Relaxed structures from a DFT study of AlMe3 adsorbed on β-Si3N4(0001) with 6.0 Si-H and 6.0 NH per nm²

They can include metastable forms and reference structures, such as a clean host or a free molecule. Learned potentials proposed many of the starting structures, and made any amorphous part.

A slab (AlC3H45N60Si45), relaxed in r2SCAN+rVV10 with the first 60 atoms held:
154
Lattice="13.1581 0 0 -6.5791 11.3953 0 0 0 29" pbc="T T F"
H 10.907 0.976 5
H 6.859 1.361 5
H 1.971 1.461 5
H 4.328 4.775 5
H 0.28 5.159 5
H 8.55 5.26 5
H -2.251 8.573 5
H 6.859 8.957 5
H 1.971 9.058 5
H 4.546 1.866 5.36
H -0.657 2.727 5.36
H 9.268 3.005 5.359
H -2.033 5.664 5.36
H 5.922 6.525 5.36
H 2.689 6.803 5.359
H 4.546 9.463 5.36
H -0.657 10.323 5.36
H -3.89 10.602 5.359
N 8.772 0 6.197
Si 10.487 0.212 6.197
Si 7.731 1.379 6.197
Si 1.52 2.207 6.197
N -0.203 2.392 6.197
N 4.609 2.426 6.197
N 8.752 2.779 6.197
N 2.193 3.798 6.197
Si 3.908 4.011 6.197
Si 1.152 5.177 6.197
Si 8.099 6.006 6.197
N -1.97 6.225 6.197
N 6.376 6.191 6.197
N 2.173 6.577 6.197
N -4.386 7.597 6.197
Si -2.672 7.809 6.197
Si 7.731 8.975 6.197
Si 1.52 9.804 6.197
N -0.203 9.989 6.197
N 4.609 10.023 6.197
N -4.406 10.375 6.197
N 4.386 0 7.649
N 10.985 1.02 7.649
N 1.97 1.372 7.649
N 6.782 1.406 7.649
Si 5.059 1.591 7.649
Si -1.152 2.42 7.649
Si 9.251 3.586 7.649
N -2.193 3.799 7.649
N 4.406 4.818 7.649
N 0.203 5.205 7.649
N 8.549 5.171 7.649
Si -1.52 5.389 7.649
Si 5.427 6.218 7.649
Si 2.672 7.384 7.649
N 4.386 7.597 7.649
N -2.173 8.617 7.649
N 1.97 8.969 7.649
N 6.782 9.003 7.649
Si 5.059 9.188 7.649
Si -1.152 10.017 7.649
Si -3.908 11.183 7.649
N 8.772 -0.001 9.11
Si 10.488 0.201 9.095
Si 7.741 1.385 9.094
Si 1.507 2.21 9.095
N -0.22 2.392 9.105
N 4.616 2.413 9.105
N 8.76 2.791 9.104
N 2.192 3.797 9.11
Si 3.907 3.998 9.084
Si 1.159 5.185 9.094
Si 8.089 6.01 9.095
N -1.963 6.212 9.103
N 6.361 6.189 9.102
N 2.183 6.588 9.105
N -4.386 7.597 9.11
Si -2.67 7.799 9.095
Si 7.739 8.983 9.095
Si 1.509 9.807 9.095
N -0.219 9.989 9.104
N 4.616 10.01 9.104
N -4.398 10.389 9.104
N 10.96 1.022 10.534
N 1.983 1.391 10.535
N 6.794 1.385 10.532
N 4.383 4.823 10.522
N 0.211 5.183 10.533
N 8.556 5.188 10.534
N -2.197 8.62 10.534
N 1.983 8.986 10.534
N 6.792 8.984 10.533
Si 5.083 1.588 10.567
Si -1.167 2.405 10.569
Si 9.238 3.601 10.572
Si -1.506 5.389 10.569
Si 5.423 6.209 10.568
Si 2.665 7.4 10.57
Si 5.077 9.189 10.571
Si -1.16 10.001 10.57
Si -3.914 11.199 10.568
N 4.388 0.003 10.684
N 10.961 3.799 10.682
N 4.388 7.597 10.681
Si 10.476 0.252 12.011
Si 7.699 1.345 12.011
Si 1.55 2.188 12.01
N -0.151 2.362 11.955
N 4.614 2.499 11.955
N 8.689 2.744 11.956
Si 3.869 4.031 11.955
Si 1.115 5.15 12.009
Si 8.137 5.996 12.009
N 6.429 6.159 11.959
N -1.975 6.291 11.952
N 2.124 6.534 11.953
Si -2.686 7.851 12.008
Si 7.701 8.951 12.008
Si 1.563 9.792 12.01
N -0.143 9.959 11.953
N 4.607 10.088 11.956
N -4.457 10.342 11.952
N 2.186 3.795 12.149
N 8.768 7.599 12.156
N 2.194 11.394 12.155
H 4.558 1.952 12.804
H -0.61 2.663 12.805
H 9.17 2.997 12.81
H -2.033 5.735 12.796
H 5.997 6.574 12.777
H 2.576 6.811 12.816
H 4.595 9.545 12.811
H -0.6 10.27 12.8
H -3.955 10.578 12.799
H 4.361 4.875 13.097
H 10.946 1.039 13.172
H 2.003 1.399 13.176
H 6.776 1.351 13.165
H 0.204 5.159 13.172
H 8.598 5.198 13.165
H -2.215 8.638 13.169
H 2.007 8.99 13.171
H 6.786 8.971 13.167
H 4.314 7.5 13.987
H 6.729 3.925 14.252
H 5.851 7.363 14.838
C 4.804 7.045 14.857
Al 4.556 5.082 14.984
H 2.581 3.423 15.238
C 6.13 3.924 15.168
H 1.965 5.072 15.192
H 5.874 2.883 15.386
C 2.789 4.45 15.555
H 4.351 7.524 15.732
H 6.791 4.265 15.973
H 2.725 4.457 16.649
